Relaxed structures: amorphous SiO2/HfO2 with an oxide layer of 75% Ti and 25% Cs

Each slab has the added oxide between SiO2 below and HfO2 above. Learned potentials melted, quenched and relaxed it. DFT then relaxed only its middle, for up to 12 steps.

A slab (Cs2Hf24O109Si24Ti6), relaxed in r2SCAN:
165
Lattice="10.5 0 0 0 10.5 0 0 0 30" pbc="T T F"
O 3.506 0.895 5.491
O 6.03 0.002 5.619
O 0.724 1.404 5.642
O 8.492 1.073 5.719
O 3.828 8.836 5.93
Si 4.524 10.298 6.154
Si 2.151 1.126 6.374
Si 9.848 1.529 6.499
O 7.426 4.479 6.548
O 1.508 7.546 6.492
Si 7.138 0.727 6.564
O 4.62 3.964 6.604
O 1.972 4.996 6.7
O 9.909 5.659 6.782
O 9.697 3.078 6.905
Si 2.565 8.672 6.975
O 6.497 2.115 7.135
O 1.912 10.171 7.096
Si 6.124 3.7 7.206
Si 0.924 6.165 7.166
O 2.488 2.455 7.27
Si 3.104 3.962 7.271
Si 8.919 4.444 7.253
O 7.571 10.186 7.748
O 4.598 0.019 7.792
O 9.974 0.565 7.812
O 3.237 8.404 8.449
Si 8.942 10.105 8.63
O 6.092 4.233 8.75
O 3.309 4.565 8.736
O 0.801 6.593 8.735
O 8.658 4.427 8.872
O 9.435 8.549 8.864
Si 4.135 9.627 9.077
Si 7.309 4.308 9.803
Si 10.369 7.478 9.753
Cs 0.35 2.728 9.987
O 5.446 9.341 9.961
O 3.052 10.414 10.002
O 8.787 0.258 10.086
Si 3.741 4.626 10.298
O 7.485 2.909 10.579
O 9.561 6.419 10.646
O 4.531 3.268 10.825
O 4.458 5.974 10.793
O 0.797 8.272 10.8
O 7.241 5.516 10.872
O 2.452 4.265 11.295
Si 2.996 0.21 11.601
Si 5.598 9.497 11.596
Si 8.576 0.081 11.696
O 2.447 1.719 11.743
Si 8.588 5.807 11.806
O 7.105 9.959 11.942
Si 3.355 3.041 11.982
O 4.537 0.129 12.11
Si 7.991 2.95 12.137
O 9.029 4.242 12.206
O 5.097 8.105 12.165
O 8.842 1.565 12.308
Si 4.518 6.6 12.339
Si 0.647 8.867 12.32
O 9.737 9.682 12.32
O 1.948 9.824 12.414
O 2.985 6.422 12.847
O 8.52 6.754 13.075
O 6.812 2.99 13.155
O 5.551 5.96 13.398
O 3.841 3.059 13.472
O 0.609 7.917 13.607
Hf 5.47 2.495 14.539
Ti 2.303 6.71 14.524
O 3.424 8.206 14.557
Ti 6.532 6.713 14.822
Ti 9.708 6.984 14.779
O 5.879 0.682 14.937
Cs 0.148 2.545 15.002
O 0.55 5.889 15.003
O 6.917 8.396 15.034
O 8.145 5.877 15.385
O 3.183 5.464 15.484
O 2.697 0.108 15.646
O 6.228 3.928 15.69
Si 3.33 9.083 15.903
O 4.17 2.635 16.244
O 9.528 7.898 16.327
O 8.24 0.809 16.375
O 5.765 6.214 16.442
Hf 6.64 10.002 16.364
O 4.717 9.361 16.642
Hf 4.47 4.632 16.706
O 2.25 8.183 16.747
O 8.656 3.657 16.928
Ti 7.493 4.962 16.872
Ti 3.252 1.165 17.006
O 1.863 2.189 17.371
Hf 7.847 2.049 17.798
O 6.202 0.78 17.983
O 6.113 3.789 18.212
O 7.964 6.089 18.296
Hf 9.064 7.982 18.287
O 7.45 9.136 18.334
O 2.929 10.338 18.394
O 3.441 4.769 18.474
O 10.451 9.528 18.634
Hf 1.766 8.524 18.651
O 0.187 4.161 18.769
O 0.386 6.999 18.865
Hf 1.898 3.359 19.031
O 9.136 1.459 19.118
O 4.075 2.215 19.296
Si 5.512 3.025 19.544
O 3.006 7.492 19.717
Hf 6.91 0.001 19.888
O 6.695 2.042 20.012
Hf 10.395 0.371 20.149
Hf 10.394 5.534 20.139
O 5.68 6.636 20.061
Hf 3.325 0.496 20.236
O 1.569 1.746 20.19
Hf 3.848 5.873 20.205
Ti 7.393 6.035 20.271
O 8.754 7.185 20.347
O 1.726 9.699 20.626
O 5.122 9.977 20.586
O 5.166 4.148 20.665
O 8.629 4.597 20.651
O 1.836 4.734 20.659
O 8.695 9.887 20.719
O 3.484 0.434 22.318
O 6.987 0.435 22.32
O 10.488 0.437 22.314
O 3.475 5.686 22.31
O 6.979 5.685 22.306
O 10.49 5.685 22.31
O 3.486 3.159 22.511
O 6.991 3.16 22.508
O 10.489 3.159 22.512
O 3.482 8.41 22.511
O 6.984 8.409 22.502
O 10.483 8.411 22.505
Hf 1.737 4.276 22.798
Hf 5.237 4.275 22.792
Hf 8.74 4.274 22.795
Hf 1.733 9.527 22.799
Hf 5.234 9.527 22.802
Hf 8.735 9.527 22.798
Hf 3.488 1.69 23.901
Hf 6.989 1.692 23.901
Hf 10.489 1.688 23.902
Hf 3.48 6.937 23.895
Hf 6.982 6.939 23.891
Hf 10.483 6.941 23.895
O 1.736 0.396 24.273
O 5.237 0.397 24.275
O 8.742 0.396 24.271
O 1.739 2.839 24.329
O 5.24 2.839 24.321
O 8.738 2.84 24.328
O 1.734 5.647 24.272
O 5.23 5.646 24.261
O 8.733 5.649 24.262
O 1.729 8.089 24.325
O 5.235 8.087 24.323
O 8.73 8.089 24.322

A slab (Cs2Hf24O109Si24Ti6), relaxed in r2SCAN:
165
Lattice="10.5 0 0 0 10.5 0 0 0 29" pbc="T T F"
O 4.682 3.587 5.137
O 3.889 1.062 5.221
O 7.399 4.626 5.249
O 5.248 6.187 5.215
O 4.439 8.883 5.311
O 2.062 2.992 5.574
Si 5.783 4.693 5.633
O 0.279 1.008 5.654
O 9.86 3.636 5.825
Si 3.622 2.554 5.86
O 8.658 9.953 5.91
O 9.553 6.292 5.983
Si 5.192 7.603 6.009
Si 4.602 10.347 6.019
Si 0.587 2.57 6.146
Si 8.778 4.847 6.15
O 6.201 0.14 6.186
O 6.732 8.081 6.286
O 0.325 8.695 6.421
Si 10.162 10.208 6.451
Si 7.301 9.563 6.689
Si 10.303 7.266 7.075
O 5.727 4.439 7.225
O 4.367 7.405 7.38
O 3.867 2.398 7.48
O 4.069 10.345 7.564
O 8.222 4.952 7.696
O 1.017 6.368 7.691
O 0.714 2.523 7.761
O 10.142 0.188 8.005
O 9.318 7.638 8.319
O 7.586 9.566 8.291
Si 6.739 4.906 8.383
Si 4.22 1.172 8.506
Si 10.347 1.604 8.773
O 5.811 1.409 8.927
Si 4.479 6.776 8.853
O 8.69 1.978 9.002
O 6.002 6.173 9.031
O 3.164 5.861 9.066
Si 1.65 6.451 9.191
Si 8.659 8.758 9.297
O 6.835 3.763 9.509
O 3.145 0.993 9.633
Si 7.142 2.161 9.55
O 1.615 8.04 9.562
O 9.902 9.486 10.079
O 0.571 1.616 10.163
O 4.493 7.783 10.165
O 0.886 5.688 10.417
O 7.954 8.127 10.622
Si 1.985 1.085 10.741
Si 0.775 8.872 10.684
O 7.057 1.847 11.132
O 1.679 10.072 11.248
O 2.477 2.163 11.766
Si 4.749 7.551 11.759
O 0.39 7.816 11.855
O 5.112 0.146 12.038
Si 0.617 6.195 11.965
O 4.566 6.034 12.236
Si 7.665 8.588 12.187
Si 6.558 0.861 12.305
O 6.191 7.971 12.331
O 7.679 10.202 12.31
Cs 7.015 4.512 12.454
O 9.918 5.436 12.715
O 3.777 8.463 12.706
O 1.85 6.006 12.984
Si 4.314 9.889 13.267
O 3.613 3.76 13.36
O 8.465 8.1 13.501
Ti 3.448 5.435 13.621
O 3.016 0.188 13.708
O 0.555 1.399 13.745
O 6.381 1.747 13.659
Hf 2.484 2.069 13.704
Ti 9.78 5.018 14.579
O 5.271 9.969 14.601
O 9.322 3.253 14.68
Cs 0.957 9.009 14.808
O 8.178 5.726 14.889
Si 0.01 2.214 15.011
Ti 5.461 1.228 15.203
O 1.38 3.217 15.203
Ti 8.07 7.501 15.283
O 3.882 2.163 15.379
O 3.475 5.467 15.471
O 0.176 5.726 15.938
O 6.582 7.394 16.204
O 10.269 1.299 16.276
O 6.583 1.541 16.527
Hf 2.863 3.864 16.497
O 9.273 7.89 16.567
O 4.16 3.064 17.817
Hf 10.33 6.611 17.794
O 1.623 2.656 17.93
O 1.908 5.19 17.853
O 1.56 7.803 17.878
O 8.532 2.703 18.035
O 4.902 5.498 18.033
O 8.383 5.693 18.028
O 4.794 8.048 18.016
O 1.615 0.214 18.148
O 8.501 0.223 18.082
O 4.739 0.508 18.146
Hf 6.505 6.716 18.095
Ti 7.067 1.49 18.282
Hf 10.292 1.473 18.268
Hf 3.249 6.809 18.435
Ti 3.158 1.462 18.621
O 10.032 8.185 19.265
O 6.578 2.927 19.434
Hf 8.456 4.202 19.437
O 6.884 8.234 19.358
Hf 4.893 4.06 19.51
Hf 1.399 9.245 19.476
Hf 4.932 9.477 19.457
Hf 1.483 4.033 19.552
Hf 8.487 9.413 19.578
O 10.267 2.951 19.723
O 10.339 5.467 19.724
O 6.709 0.249 19.923
O 3.152 8.213 19.873
O 3.211 0.185 20.048
O 10.252 0.173 19.982
O 3.179 2.798 20.005
O 6.669 5.422 19.95
O 3.206 5.455 20.013
O 1.459 4.314 21.632
O 4.958 4.314 21.631
O 8.453 4.316 21.634
O 1.469 9.564 21.628
O 4.97 9.564 21.633
O 8.464 9.566 21.629
O 1.461 1.593 21.822
O 4.963 1.592 21.829
O 8.461 1.596 21.826
O 1.463 6.843 21.826
O 4.965 6.843 21.828
O 8.464 6.844 21.827
Hf 3.212 0.479 22.112
Hf 6.713 0.479 22.115
Hf 10.211 0.481 22.108
Hf 3.212 5.73 22.113
Hf 6.712 5.729 22.116
Hf 10.211 5.73 22.115
Hf 1.459 3.065 23.215
Hf 4.959 3.067 23.217
Hf 8.459 3.066 23.219
Hf 1.466 8.318 23.214
Hf 4.967 8.317 23.218
Hf 8.466 8.317 23.215
O 3.207 1.922 23.638
O 6.71 1.919 23.643
O 10.211 1.918 23.639
O 3.208 4.364 23.589
O 6.702 4.361 23.592
O 10.204 4.361 23.588
O 3.214 7.173 23.638
O 6.716 7.169 23.643
O 10.216 7.171 23.642
O 3.217 9.615 23.589
O 6.718 9.613 23.591
O 10.215 9.613 23.581

A slab (Cs2Hf24O109Si24Ti6), relaxed in r2SCAN:
165
Lattice="10.5 0 0 0 10.5 0 0 0 29" pbc="T T F"
O 6.337 0.711 5.142
O 6.951 3.549 5.072
O 4.456 2.57 5.443
O 8.089 6.135 5.398
O 9.718 8.455 5.455
Si 6.037 2.273 5.584
O 7.079 8.586 5.624
O 1.895 8.942 5.606
O 0.237 0.528 5.749
Si 7.242 4.876 6.045
Si 8.378 7.651 5.99
Si 0.393 9.435 6.048
O 2.039 2.406 6.079
O 3.613 6.975 6.134
O 4.548 9.423 6.114
Si 6.135 9.835 6.063
O 5.799 5.492 6.438
Si 3.227 8.515 6.461
O 9.952 2.892 6.57
Si 0.662 1.818 6.655
Si 3.451 2.865 6.698
O 3.433 4.455 6.981
Si 4.321 5.8 7.004
O 6.229 2.314 7.181
O 8.01 4.345 7.389
O 8.595 7.397 7.577
O 6.647 10.227 7.561
O 0.296 9.447 7.661
Si 8.977 3.139 7.853
O 2.76 8.645 8.035
O 3.767 2.085 8.116
Si 6.831 1.205 8.182
O 0.946 1.65 8.266
O 8.358 1.677 8.284
O 4.397 6.359 8.501
Si 1.286 8.733 8.723
O 0.512 7.299 8.899
Si 8.269 7.69 9.132
O 9.834 3.466 9.183
O 6.684 7.422 9.228
O 5.91 1.197 9.492
Si 4.315 1.539 9.54
Si 0.313 2.233 9.639
O 8.794 9.176 9.598
Si 5.42 6.587 9.768
O 8.969 6.575 10.117
O 0.938 9.555 10.076
O 3.482 0.329 10.232
O 5.648 5.039 10.211
Si 0.091 6.63 10.343
O 9.917 1.103 10.365
O 4.216 2.762 10.526
O 0.799 5.211 10.458
Si 9.909 9.996 10.481
O 1.453 2.775 10.641
Si 4.664 4.144 11.135
O 5.046 7.332 11.172
Si 1.658 4.212 11.374
O 3.186 4.812 11.4
Si 3.534 10.191 11.745
O 0.361 7.36 11.768
O 2.698 8.797 11.919
O 7.298 8.53 12.005
O 9.593 9.735 12.04
O 5.08 9.819 12.025
Si 5.689 8.349 12.31
O 5.615 3.788 12.384
O 3.036 0.684 12.938
O 1.034 4.12 12.88
Cs 8.263 5.671 13.015
Si 8.353 9.32 12.97
Ti 1.504 8.061 13.096
O 7.776 0.133 13.785
O 5.576 7.887 13.845
Si 5.169 3.712 13.933
O 3.581 3.984 13.953
O 1.819 6.555 14.104
O 0.931 9.511 14.065
Ti 2.026 4.75 14.329
O 8.601 8.407 14.304
Ti 2.513 10.368 14.517
O 5.579 2.329 14.63
O 5.897 5.025 14.556
O 3.306 8.818 14.66
Cs 9.493 2.422 15.173
Ti 7.633 9.693 15.38
Hf 4.893 8.209 15.797
O 1.608 3.948 15.871
O 5.859 10.114 15.86
O 3.099 0.669 16.068
Hf 5.016 1.671 16.422
Ti 5.756 5.165 16.366
O 6.629 7.119 16.389
O 8.593 0.001 16.599
O 4.442 3.788 16.58
O 7.272 4.112 16.612
O 3.967 6.552 16.629
O 6.539 1.853 17.702
Hf 2.575 3.581 17.651
O 4.091 8.985 17.653
O 1.304 5.666 17.941
O 1.274 1.905 18.014
O 3.791 1.956 18.067
O 1.545 8.88 18.098
O 6.203 5.493 18.227
Hf 2.761 7.159 18.183
O 6.94 8.984 18.228
Hf 2.752 0.194 18.316
Hf 7.589 7.05 18.321
Ti 7.486 3.702 18.449
Hf 7.732 0.417 18.497
O 8.754 5.12 18.727
O 8.794 2.375 18.802
O 3.444 4.766 19.009
O 9.467 7.522 18.971
O 9.481 0.004 19.401
Hf 0.098 5.581 19.499
Hf 0.091 1.849 19.614
Hf 0.23 8.933 19.638
Hf 5.306 9.051 19.627
O 4.109 7.264 19.655
Hf 5.067 5.428 19.82
O 3.922 10.38 19.805
O 0.874 3.733 19.975
O 6.524 3.84 20.046
O 6.669 0.067 20.144
O 1.379 0.224 20.053
O 6.629 7.147 20.098
O 1.337 7.169 20.112
O 0.142 1.942 21.767
O 5.391 1.942 21.773
O 0.142 5.443 21.768
O 5.391 5.442 21.774
O 0.143 8.941 21.769
O 5.392 8.941 21.773
O 2.669 1.937 21.969
O 7.917 1.937 21.969
O 2.669 5.437 21.967
O 7.918 5.438 21.968
O 2.671 8.937 21.965
O 7.92 8.936 21.969
Hf 1.557 0.187 22.252
Hf 6.806 0.186 22.258
Hf 1.557 3.687 22.252
Hf 6.806 3.687 22.257
Hf 1.557 7.187 22.251
Hf 6.806 7.187 22.257
Hf 4.142 1.936 23.358
Hf 9.394 1.937 23.352
Hf 4.141 5.436 23.357
Hf 9.393 5.437 23.354
Hf 4.142 8.935 23.356
Hf 9.394 8.935 23.355
O 0.189 0.191 23.725
O 5.438 0.189 23.73
O 0.189 3.688 23.724
O 5.438 3.689 23.731
O 0.19 7.19 23.726
O 5.437 7.19 23.731
O 2.997 0.187 23.78
O 8.249 0.186 23.781
O 2.997 3.688 23.779
O 8.249 3.687 23.779
O 2.996 7.187 23.779
O 8.248 7.186 23.782

A slab (Cs2Hf24O109Si24Ti6), relaxed in r2SCAN:
165
Lattice="10.5 0 0 0 10.5 0 0 0 29" pbc="T T F"
O 7.549 8.555 5.045
O 9.002 6.321 5.226
O 10.416 8.448 5.182
O 5.518 10.246 5.389
O 6.22 2.295 5.576
Si 8.935 7.883 5.586
O 3.552 1.296 5.686
O 8.865 1.651 5.769
O 2.024 6.709 5.839
O 2.268 9.375 5.798
O 0.997 1.225 5.915
O 8.237 4.099 6.036
O 0.493 4.634 5.985
Si 5.123 1.172 6.067
Si 1.264 8.144 6.085
Si 6.49 9.203 6.124
Si 2.34 0.419 6.321
Si 7.66 2.62 6.288
Si 9.44 5.14 6.254
Si 10.136 1.412 6.74
Si 1.809 5.321 6.705
O 3.163 4.462 7.007
O 5.609 8.139 6.979
O 8.773 8.165 7.194
O 7.305 10.165 7.172
O 9.89 0.076 7.618
O 0.75 8.021 7.634
O 5.156 1.197 7.704
O 9.471 5.821 7.732
O 10.246 2.674 7.768
O 2.434 0.303 7.93
O 7.465 2.416 7.893
Si 8.641 9.618 7.896
O 1.423 5.681 8.258
O 5.323 3.706 8.405
Si 4.047 4.688 8.399
O 4.529 6.225 8.411
Si 0.167 6.698 8.431
Si 5.025 7.752 8.455
Si 6.013 2.256 8.601
O 3.753 8.69 8.872
Si 2.92 10.034 9.273
Si 10.225 2.837 9.391
O 6.257 7.829 9.524
O 8.382 9.482 9.469
O 3.291 4.275 9.768
O 1.261 2.543 9.902
O 10.244 7.204 9.865
O 9.93 4.352 9.955
O 6.126 1.78 10.135
O 4.006 0.342 10.173
O 9.156 1.909 10.193
O 1.605 9.847 10.204
Si 7.288 8.73 10.392
Si 2.295 3.481 10.743
Si 5.397 0.586 10.956
O 6.36 9.811 11.143
Si 9.797 7.467 11.389
O 8.205 7.886 11.435
Si 10.336 4.576 11.537
O 1.456 4.574 11.609
Si 0.991 10.02 11.721
O 3.081 2.559 11.795
Si 9.209 1.793 11.854
O 10.36 0.639 11.985
O 0.313 8.554 12.002
O 9.829 6.004 12.105
O 9.689 3.316 12.319
O 4.952 0.969 12.482
O 2.306 0.06 12.574
O 7.864 1.492 12.679
Si 3.356 1.317 12.789
Cs 7.189 5.164 13.543
Ti 6.679 1.348 14.272
O 3.178 1.623 14.337
O 0.583 9.639 14.435
O 0.391 2.132 14.63
O 5.747 2.708 14.832
Ti 1.372 0.693 14.952
O 5.685 0.169 15.203
O 9.988 6.932 15.246
Cs 3.354 6.191 15.436
O 9.142 4.164 15.539
O 7.969 1.169 15.635
O 6.332 6.857 15.588
Hf 10.268 8.796 16.064
Hf 4.329 1.754 16.225
Hf 9.566 2.324 16.176
Ti 9.913 5.595 16.408
O 0.043 0.443 16.452
O 2.542 0.647 16.472
O 8.175 8.78 16.573
O 3.143 3.301 16.678
O 1.61 8.285 16.673
O 1.054 4.79 16.859
Hf 6.897 10.302 17.032
Ti 6.901 7.234 17.105
O 8.259 5.737 17.56
O 4.954 0.458 17.665
O 5.512 2.911 17.812
O 5.839 8.691 17.755
O 0.387 2.454 17.856
O 8.394 2.813 17.895
Ti 1.954 3.665 17.992
O 10.482 6.72 17.96
O 5.77 5.916 18.082
Hf 1.331 0.522 18.165
O 10.493 9.355 18.204
Hf 6.944 4.239 18.365
Ti 1.48 7.885 18.447
O 2.952 6.892 18.594
O 7.86 0.148 18.748
O 2.571 1.976 18.948
O 2.607 9.561 18.998
O 3.211 4.352 19.277
Hf 4.607 9.574 19.279
Hf 4.41 2.571 19.525
O 8.161 7.738 19.53
Hf 9.612 2.777 19.555
Hf 4.422 6.014 19.573
Hf 9.382 6.187 19.569
Hf 9.145 9.457 19.655
O 0.343 4.314 19.87
O 8.267 4.388 19.889
O 10.493 0.85 19.961
O 5.271 0.798 20.136
O 5.626 4.255 20.07
O 0.29 7.767 20.135
O 5.214 7.828 20.119
O 4.277 2.575 21.711
O 9.53 2.578 21.701
O 4.279 6.072 21.71
O 9.53 6.07 21.701
O 4.282 9.572 21.709
O 9.533 9.57 21.701
O 1.557 2.566 21.903
O 6.804 2.571 21.906
O 1.557 6.066 21.905
O 6.806 6.069 21.907
O 1.56 9.567 21.9
O 6.807 9.569 21.902
Hf 0.447 0.816 22.185
Hf 5.694 0.819 22.195
Hf 0.444 4.317 22.188
Hf 5.692 4.32 22.196
Hf 0.447 7.815 22.186
Hf 5.695 7.82 22.194
Hf 3.028 2.565 23.295
Hf 8.282 2.57 23.288
Hf 3.029 6.066 23.295
Hf 8.283 6.068 23.29
Hf 3.03 9.566 23.292
Hf 8.284 9.568 23.287
O 1.883 0.814 23.716
O 4.325 0.819 23.666
O 7.138 0.819 23.716
O 9.577 0.822 23.655
O 1.882 4.314 23.718
O 4.323 4.32 23.669
O 7.135 4.319 23.719
O 9.576 4.322 23.662
O 1.883 7.818 23.716
O 4.325 7.818 23.666
O 7.137 7.821 23.717
O 9.577 7.818 23.657

A slab (Cs2Hf24O109Si24Ti6), relaxed in r2SCAN:
165
Lattice="10.5 0 0 0 10.5 0 0 0 29" pbc="T T F"
O 5.884 4.93 5.076
O 6.747 2.186 5.162
O 7.482 9.965 5.229
O 4.007 6.961 5.361
O 6.456 7.503 5.374
O 4.28 2.982 5.525
O 2.395 1.121 5.644
O 2.08 8.963 5.569
Si 5.82 3.424 5.732
O 1.711 3.65 5.729
O 1.597 6.34 5.698
Si 5.43 6.338 5.804
Si 7.099 0.85 6.029
Si 7.484 8.54 6.04
O 9.919 5.189 6.148
Si 2.645 7.499 6.05
O 8.898 7.745 6.087
Si 2.865 2.581 6.165
Si 1.023 4.974 6.34
Si 1.762 10.338 6.399
O 0.201 0.15 6.729
O 5.765 0.5 6.929
O 8.332 1.097 7.049
Si 9.241 6.435 6.977
O 6.34 3.605 7.273
O 5.428 6.012 7.419
O 7.07 8.876 7.588
O 7.943 5.783 7.669
O 2.886 7.628 7.655
O 3.097 2.569 7.765
O 2.472 10.2 7.843
Si 9.657 0.679 7.859
O 1.308 4.886 7.942
Si 6.574 5.019 8.056
O 10.321 6.966 8.099
Si 6.027 9.979 8.179
Si 3.154 8.936 8.577
O 10.076 2.051 8.653
O 4.735 9.194 8.707
Si 0.51 5.801 9.008
O 9.376 10.026 8.982
Si 3.354 2.821 9.328
O 6.54 0.253 9.507
O 6.704 4.745 9.618
O 3.997 4.246 9.682
O 9.79 5.035 9.768
O 4.322 1.661 9.934
Si 0.44 2.142 10.044
O 1.884 2.812 10.005
O 1.528 6.242 10.146
O 2.57 8.849 10.074
O 0.635 0.626 10.529
Si 9.937 10.046 10.505
Si 5.71 1.139 10.613
O 4.492 6.722 10.64
O 6.699 2.397 10.946
Si 4.215 5.247 10.984
Cs 6.96 7.757 11.049
O 0.123 8.667 10.968
Si 6.751 4 11.057
O 10.077 2.893 11.179
Si 9.666 4.442 11.279
Si 1.715 8.712 11.424
O 8.806 10.479 11.572
Si 1.633 5.933 11.744
O 8.124 4.525 11.769
O 5.389 0.291 11.945
O 5.452 4.515 11.866
O 2.9 4.965 11.994
O 0.216 5.263 12.215
O 1.878 7.396 12.37
O 2.013 9.941 12.437
Si 8.817 0.225 13.193
O 9.034 1.761 13.633
O 5.391 8.298 13.739
Ti 5.559 10.023 13.674
O 7.4 10.201 13.72
O 10.008 9.776 13.863
Ti 1.938 0.106 14.113
O 3.777 0.272 14.414
Cs 4.238 3.491 14.406
O 1.192 1.643 14.631
O 7.893 7.594 14.969
Ti 9.992 2.401 15.075
Ti 9.471 8.352 15.058
O 10.217 4.156 15.175
O 0.088 7.065 15.41
Hf 6.054 7.78 15.716
O 1.934 9.646 15.707
O 5.734 9.916 15.687
O 5.417 5.934 15.891
O 2.397 5.583 15.998
Ti 3.998 9.97 16.247
Hf 0.539 5.39 16.467
O 9.178 1.982 16.584
O 4.095 8.139 16.634
O 9.509 9.324 16.663
Hf 3.922 6.01 17.116
Ti 0.827 9.684 17.169
O 3.975 0.894 17.346
O 1.441 3.755 17.777
O 4.198 4.032 17.812
O 6.641 8.01 17.751
O 1.385 8.188 17.865
O 1.436 0.745 17.982
O 7.039 3.835 18.038
O 6.851 0.604 18.138
Hf 3.015 2.448 18.276
O 10.333 5.734 18.337
Hf 8.123 2.217 18.365
Hf 8.098 9.321 18.378
O 9.326 0.342 18.855
O 4.43 6.268 19.046
O 9.246 8.06 19.299
O 9.718 2.751 19.527
Hf 5.755 4.173 19.461
Hf 0.552 4.26 19.532
O 4.527 9.378 19.538
Hf 0.572 7.615 19.648
Hf 5.663 7.685 19.646
Hf 5.522 0.565 19.673
O 4.429 2.305 19.673
Hf 0.438 0.889 19.759
O 6.934 2.403 20.147
O 1.783 2.498 20.053
O 7.018 9.419 20.141
O 1.599 5.914 20.196
O 6.734 5.891 20.151
O 1.255 9.505 20.158
O 0.459 0.701 21.785
O 5.71 0.698 21.787
O 0.455 4.188 21.796
O 5.706 4.187 21.789
O 0.457 7.686 21.785
O 5.708 7.688 21.783
O 2.983 0.691 21.976
O 8.233 0.694 21.984
O 2.98 4.187 21.989
O 8.231 4.191 21.992
O 2.979 7.684 21.974
O 8.23 7.692 21.98
Hf 1.863 2.438 22.275
Hf 7.115 2.442 22.277
Hf 1.863 5.935 22.274
Hf 7.115 5.94 22.272
Hf 1.867 9.438 22.262
Hf 7.118 9.442 22.271
Hf 4.449 0.687 23.367
Hf 9.703 0.692 23.37
Hf 4.451 4.186 23.372
Hf 9.699 4.19 23.379
Hf 4.448 7.685 23.362
Hf 9.699 7.691 23.367
O 0.491 2.438 23.749
O 5.739 2.44 23.747
O 0.49 5.942 23.746
O 5.739 5.939 23.739
O 0.491 9.442 23.73
O 5.739 9.439 23.734
O 3.3 2.433 23.801
O 8.551 2.44 23.806
O 3.301 5.941 23.798
O 8.55 5.946 23.8
O 3.3 9.436 23.788
O 8.552 9.441 23.799
